Relaxed surfaces of Ru5Zr4Hf2Pt2 (I4/mmm)

Miller indices refer to the conventional cell with roughly a = 3.3 Å, c = 41.4 Å. A slab's termination, or an adsorbate's site, needn't be the most stable one. Unless it was free, the lattice is the bulk crystal's, which may come from another functional.

A (001) slab (2 Hf, 2 Pt, 5 Ru and 4 Zr atoms), relaxed in RPBE:
13
Lattice="3.3311 0 0 0 3.3311 0 0 0 34.1156" pbc="T T F"
Pt 0 0 7.44
Zr 1.666 1.666 8.875
Ru 0 0 10.576
Hf 1.666 1.666 12.181
Ru 0 0 13.792
Zr 1.666 1.666 15.431
Ru 0 0 17.058
Zr 1.666 1.666 18.685
Ru 0 0 20.324
Hf 1.666 1.666 21.934
Ru 0 0 23.54
Zr 1.666 1.666 25.24
Pt 0 0 26.675

A (001) slab with H added as an adsorbate (1 H, 8 Hf, 8 Pt, 20 Ru and 16 Zr atoms), relaxed in RPBE with the first 28 atoms held:
53
Lattice="6.6622 0 0 0 6.6622 0 0 0 34.1156" pbc="T T F"
Pt 0 0 6.19
Pt 3.331 0 6.19
Pt 0 3.331 6.19
Pt 3.331 3.331 6.19
Zr 1.666 1.666 7.625
Zr 4.997 1.666 7.625
Zr 1.666 4.997 7.625
Zr 4.997 4.997 7.625
Ru 0 0 9.326
Ru 3.331 0 9.326
Ru 0 3.331 9.326
Ru 3.331 3.331 9.326
Hf 1.666 1.666 10.931
Hf 4.997 1.666 10.931
Hf 1.666 4.997 10.931
Hf 4.997 4.997 10.931
Ru 0 0 12.542
Ru 3.331 0 12.542
Ru 0 3.331 12.542
Ru 3.331 3.331 12.542
Zr 1.666 1.666 14.181
Zr 4.997 1.666 14.181
Zr 1.666 4.997 14.181
Zr 4.997 4.997 14.181
Ru 0 0 15.808
Ru 3.331 0 15.808
Ru 0 3.331 15.808
Ru 3.331 3.331 15.808
Zr 1.666 1.666 17.442
Zr 4.996 1.666 17.442
Zr 1.666 4.996 17.442
Zr 4.996 4.996 17.442
Ru 0 0 19.087
Ru 3.331 0 19.077
Ru 0 3.331 19.077
Ru 3.331 3.331 19.077
Hf 1.664 1.664 20.698
Hf 4.998 1.664 20.699
Hf 1.664 4.998 20.699
Hf 4.998 4.998 20.699
Ru 0 0 22.319
Ru 3.331 0 22.285
Ru 0 3.331 22.285
Ru 3.331 3.331 22.291
Zr 1.67 1.67 24.004
Zr 4.992 1.67 24.006
Zr 1.67 4.992 24.006
Zr 4.992 4.992 24.008
Pt 0.001 0.001 25.406
Pt 3.33 0.001 25.4
Pt 0.001 3.33 25.4
Pt 3.331 3.331 25.452
H 0.004 0.004 27.014

A (001) slab with H added as an adsorbate (1 H, 8 Hf, 8 Pt, 20 Ru and 16 Zr atoms), relaxed in RPBE with the first 28 atoms held:
53
Lattice="6.6622 0 0 0 6.6622 0 0 0 34.1156" pbc="T T F"
Pt 0 0 6.19
Pt 3.331 0 6.19
Pt 0 3.331 6.19
Pt 3.331 3.331 6.19
Zr 1.666 1.666 7.625
Zr 4.997 1.666 7.625
Zr 1.666 4.997 7.625
Zr 4.997 4.997 7.625
Ru 0 0 9.326
Ru 3.331 0 9.326
Ru 0 3.331 9.326
Ru 3.331 3.331 9.326
Hf 1.666 1.666 10.931
Hf 4.997 1.666 10.931
Hf 1.666 4.997 10.931
Hf 4.997 4.997 10.931
Ru 0 0 12.542
Ru 3.331 0 12.542
Ru 0 3.331 12.542
Ru 3.331 3.331 12.542
Zr 1.666 1.666 14.181
Zr 4.997 1.666 14.181
Zr 1.666 4.997 14.181
Zr 4.997 4.997 14.181
Ru 0 0 15.808
Ru 3.331 0 15.808
Ru 0 3.331 15.808
Ru 3.331 3.331 15.808
Zr 1.666 1.665 17.436
Zr 4.997 1.665 17.445
Zr 1.666 4.997 17.436
Zr 4.997 4.997 17.445
Ru 3.333 0 19.07
Ru 6.66 0 19.07
Ru 3.333 3.331 19.081
Ru 6.661 3.331 19.081
Hf 1.666 1.667 20.681
Hf 4.997 1.668 20.711
Hf 1.666 4.995 20.681
Hf 4.997 4.994 20.711
Ru 3.336 0 22.271
Ru 6.657 0 22.271
Ru 3.348 3.331 22.308
Ru 6.646 3.331 22.308
Zr 1.666 1.628 23.945
Zr 1.666 5.035 23.945
Zr 4.997 1.672 24.057
Zr 4.997 4.991 24.057
Pt 0.019 0 25.436
Pt 3.312 0 25.436
Pt 0.184 3.331 25.407
Pt 3.147 3.331 25.407
H 1.666 3.331 26.53

A (001) slab with OH added as an adsorbate (1 H, 8 Hf, 1 O, 8 Pt, 20 Ru and 16 Zr atoms), relaxed in RPBE with the first 28 atoms held:
54
Lattice="6.6622 0 0 0 6.6622 0 0 0 34.1156" pbc="T T F"
Pt 0 0 6.19
Pt 3.331 0 6.19
Pt 0 3.331 6.19
Pt 3.331 3.331 6.19
Zr 1.666 1.666 7.625
Zr 4.997 1.666 7.625
Zr 1.666 4.997 7.625
Zr 4.997 4.997 7.625
Ru 0 0 9.326
Ru 3.331 0 9.326
Ru 0 3.331 9.326
Ru 3.331 3.331 9.326
Hf 1.666 1.666 10.931
Hf 4.997 1.666 10.931
Hf 1.666 4.997 10.931
Hf 4.997 4.997 10.931
Ru 0 0 12.542
Ru 3.331 0 12.542
Ru 0 3.331 12.542
Ru 3.331 3.331 12.542
Zr 1.666 1.666 14.181
Zr 4.997 1.666 14.181
Zr 1.666 4.997 14.181
Zr 4.997 4.997 14.181
Ru 0 0 15.808
Ru 3.331 0 15.808
Ru 0 3.331 15.808
Ru 3.331 3.331 15.808
Zr 1.665 1.666 17.44
Zr 4.996 1.666 17.44
Zr 1.665 4.996 17.44
Zr 4.996 4.996 17.44
Ru 3.33 0 19.075
Ru 6.661 0 19.093
Ru 3.33 3.331 19.074
Ru 6.661 3.331 19.072
Hf 1.663 1.665 20.692
Hf 4.996 1.665 20.692
Hf 1.663 4.996 20.693
Hf 4.996 4.996 20.693
Ru 3.329 3.332 22.285
Ru 6.661 3.331 22.277
Ru 3.329 6.661 22.283
Ru 6.66 6.659 22.334
Zr 1.667 1.671 23.988
Zr 4.991 1.672 23.989
Zr 1.668 4.992 23.99
Zr 4.99 4.99 23.99
Pt 3.33 0.004 25.386
Pt 6.659 0.016 25.401
Pt 3.328 3.325 25.434
Pt 6.66 3.329 25.392
O 6.638 6.582 27.384
H 0.036 0.819 27.757

A (001) slab with OH added as an adsorbate (1 H, 8 Hf, 1 O, 8 Pt, 20 Ru and 16 Zr atoms), relaxed in RPBE with the first 28 atoms held:
54
Lattice="6.6622 0 0 0 6.6622 0 0 0 34.1156" pbc="T T F"
Pt 0 0 6.19
Pt 3.331 0 6.19
Pt 0 3.331 6.19
Pt 3.331 3.331 6.19
Zr 1.666 1.666 7.625
Zr 4.997 1.666 7.625
Zr 1.666 4.997 7.625
Zr 4.997 4.997 7.625
Ru 0 0 9.326
Ru 3.331 0 9.326
Ru 0 3.331 9.326
Ru 3.331 3.331 9.326
Hf 1.666 1.666 10.931
Hf 4.997 1.666 10.931
Hf 1.666 4.997 10.931
Hf 4.997 4.997 10.931
Ru 0 0 12.542
Ru 3.331 0 12.542
Ru 0 3.331 12.542
Ru 3.331 3.331 12.542
Zr 1.666 1.666 14.181
Zr 4.997 1.666 14.181
Zr 1.666 4.997 14.181
Zr 4.997 4.997 14.181
Ru 0 0 15.808
Ru 3.331 0 15.808
Ru 0 3.331 15.808
Ru 3.331 3.331 15.808
Zr 4.997 1.667 17.438
Zr 1.666 4.997 17.439
Zr 4.997 4.997 17.412
Zr 1.666 1.666 17.465
Ru 0.006 0.008 19.073
Ru 3.326 0.008 19.073
Ru 0.006 3.328 19.07
Ru 3.325 3.328 19.07
Hf 4.997 4.999 20.606
Hf 4.997 1.669 20.693
Hf 1.666 5.001 20.695
Hf 1.666 1.67 20.779
Ru 0.015 0.018 22.278
Ru 3.316 0.018 22.278
Ru 0.017 3.318 22.267
Ru 3.314 3.318 22.267
Zr 4.997 5 23.736
Zr 4.997 1.678 23.952
Zr 1.666 4.99 23.961
Zr 1.666 1.683 24.477
Pt 3.503 6.507 25.34
Pt 6.491 6.507 25.34
Pt 3.509 3.512 25.373
Pt 6.484 3.512 25.373
O 1.666 1.422 26.534
H 1.666 2.007 27.309

A (001) slab with OH added as an adsorbate (1 H, 8 Hf, 1 O, 8 Pt, 20 Ru and 16 Zr atoms), relaxed in RPBE with the first 28 atoms held:
54
Lattice="6.6622 0 0 0 6.6622 0 0 0 34.1156" pbc="T T F"
Pt 0 0 6.19
Pt 3.331 0 6.19
Pt 0 3.331 6.19
Pt 3.331 3.331 6.19
Zr 1.666 1.666 7.625
Zr 4.997 1.666 7.625
Zr 1.666 4.997 7.625
Zr 4.997 4.997 7.625
Ru 0 0 9.326
Ru 3.331 0 9.326
Ru 0 3.331 9.326
Ru 3.331 3.331 9.326
Hf 1.666 1.666 10.931
Hf 4.997 1.666 10.931
Hf 1.666 4.997 10.931
Hf 4.997 4.997 10.931
Ru 0 0 12.542
Ru 3.331 0 12.542
Ru 0 3.331 12.542
Ru 3.331 3.331 12.542
Zr 1.666 1.666 14.181
Zr 4.997 1.666 14.181
Zr 1.666 4.997 14.181
Zr 4.997 4.997 14.181
Ru 0 0 15.808
Ru 3.331 0 15.808
Ru 0 3.331 15.808
Ru 3.331 3.331 15.808
Zr 1.666 1.667 17.43
Zr 4.997 1.667 17.446
Zr 1.666 4.995 17.432
Zr 4.997 4.996 17.447
Ru 3.335 0.001 19.086
Ru 6.658 0.001 19.086
Ru 3.336 3.332 19.068
Ru 6.658 3.332 19.068
Hf 1.666 1.665 20.663
Hf 4.997 1.665 20.714
Hf 1.666 4.999 20.666
Hf 4.997 4.999 20.716
Ru 3.337 3.333 22.265
Ru 6.656 3.333 22.265
Ru 3.347 6.661 22.316
Ru 6.646 6.661 22.316
Zr 1.666 1.721 23.887
Zr 1.666 4.948 23.895
Zr 4.997 1.654 24.076
Zr 4.997 5.009 24.082
Pt 0.162 0.011 25.358
Pt 3.169 0.011 25.358
Pt 0.044 3.326 25.428
Pt 3.287 3.326 25.428
O 1.666 6.635 27.039
H 1.666 0.85 27.466
